Relaxed surfaces of Er6CoTe2 (Amm2)

Miller indices refer to the conventional cell with roughly a = 3.8 Å, b = 14.2 Å, c = 8.1 Å. A slab's termination, or an adsorbate's site, needn't be the most stable one. Unless it was free, the lattice is the bulk crystal's, which may come from another functional.

A (011) slab (2 Co, 12 Er and 4 Te atoms), relaxed in PBEsol:
18
Lattice="3.8191 0 0 0 8.0778 0 0 0 28.0938" pbc="T T F"
Er 0 4.789 7.967
Te 1.91 7.176 8.258
Er 1.91 2.084 8.759
Co 0 3.212 10.126
Er 1.91 5.028 10.597
Er 0 7.979 10.581
Er 1.91 2.229 12.089
Te 1.91 7.21 12.897
Er 0 4.818 13.423
Er 0 0.779 14.671
Te 1.91 3.171 15.197
Er 1.91 6.268 16.005
Er 1.91 0.989 17.496
Er 0 3.94 17.512
Co 0 7.251 17.968
Er 1.91 6.123 19.335
Te 1.91 3.137 19.836
Er 0 0.75 20.126

A (011) slab (2 Co, 12 Er and 4 Te atoms), relaxed in PBEsol with the first 6 atoms held:
18
Lattice="3.8191 0 0 0 8.176 0 0 0 27.8518" pbc="T T F"
Er 1.91 2.489 12.013
Te 1.91 5.598 12.729
Er 0 8.051 13.188
Er 0 3.994 14.663
Te 1.91 1.512 15.051
Er 1.91 6.578 15.757
Er 0 8.073 7.849
Te 1.91 5.655 8.149
Er 1.91 2.63 8.656
Co 0 1.491 10.021
Er 0 4.826 10.446
Er 1.91 7.847 10.449
Er 0 0.739 17.337
Er 1.91 3.762 17.359
Co 0 5.572 17.779
Er 1.91 6.722 19.132
Te 1.91 1.564 19.642
Er 0 3.982 19.954

A (031) slab (3 Co, 18 Er and 6 Te atoms), relaxed in PBEsol with the first 9 atoms held:
27
Lattice="3.8191 0 0 0 14.0481 0 0 0 26.3978" pbc="T T F"
Er 1.91 2.791 11.728
Er 0 5.556 12.02
Er 0 0.006 12.072
Er 0 9.75 12.854
Co 0 2.561 13.571
Te 1.91 12.098 13.648
Te 1.91 7.395 13.683
Er 1.91 4.345 14.617
Er 1.91 1.064 14.67
Er 1.91 9.929 7.525
Er 0 7.122 8.13
Er 0 12.717 8.13
Er 0 2.788 8.913
Co 0 9.603 9.244
Te 1.91 0.488 9.647
Te 1.91 5.105 9.587
Er 1.91 8.188 10.531
Er 1.91 11.418 10.466
Er 1.91 9.754 15.863
Er 0 6.973 16.139
Er 0 12.545 16.079
Er 0 2.692 16.944
Te 1.91 0.33 17.723
Te 1.91 5.042 17.688
Co 0 9.475 17.677
Er 1.91 11.317 18.62
Er 1.91 8.029 18.784

A (001) slab (3 Co, 18 Er and 6 Te atoms), relaxed in PBEsol with the first 9 atoms held:
27
Lattice="3.8191 0 0 0 14.2174 0 0 0 26.1605" pbc="T T F"
Er 1.91 5.403 11.679
Er 1.91 8.815 11.679
Co 0 7.109 12.414
Te 1.91 2.35 12.601
Te 1.91 11.868 12.601
Er 0 0 13.49
Er 0 4.256 14.212
Er 0 9.961 14.212
Er 1.91 7.109 14.482
Er 1.91 1.649 7.612
Er 1.91 12.568 7.612
Co 0 0 8.578
Te 1.91 4.707 8.63
Te 1.91 9.511 8.63
Er 0 7.109 9.489
Er 0 2.801 10.191
Er 0 11.416 10.191
Er 1.91 0 10.429
Er 1.91 1.62 15.766
Er 1.91 12.597 15.766
Te 1.91 4.762 16.622
Te 1.91 9.456 16.622
Co 0 0 17.044
Er 0 7.109 17.22
Er 0 2.772 18.06
Er 0 11.445 18.06
Er 1.91 0 18.766
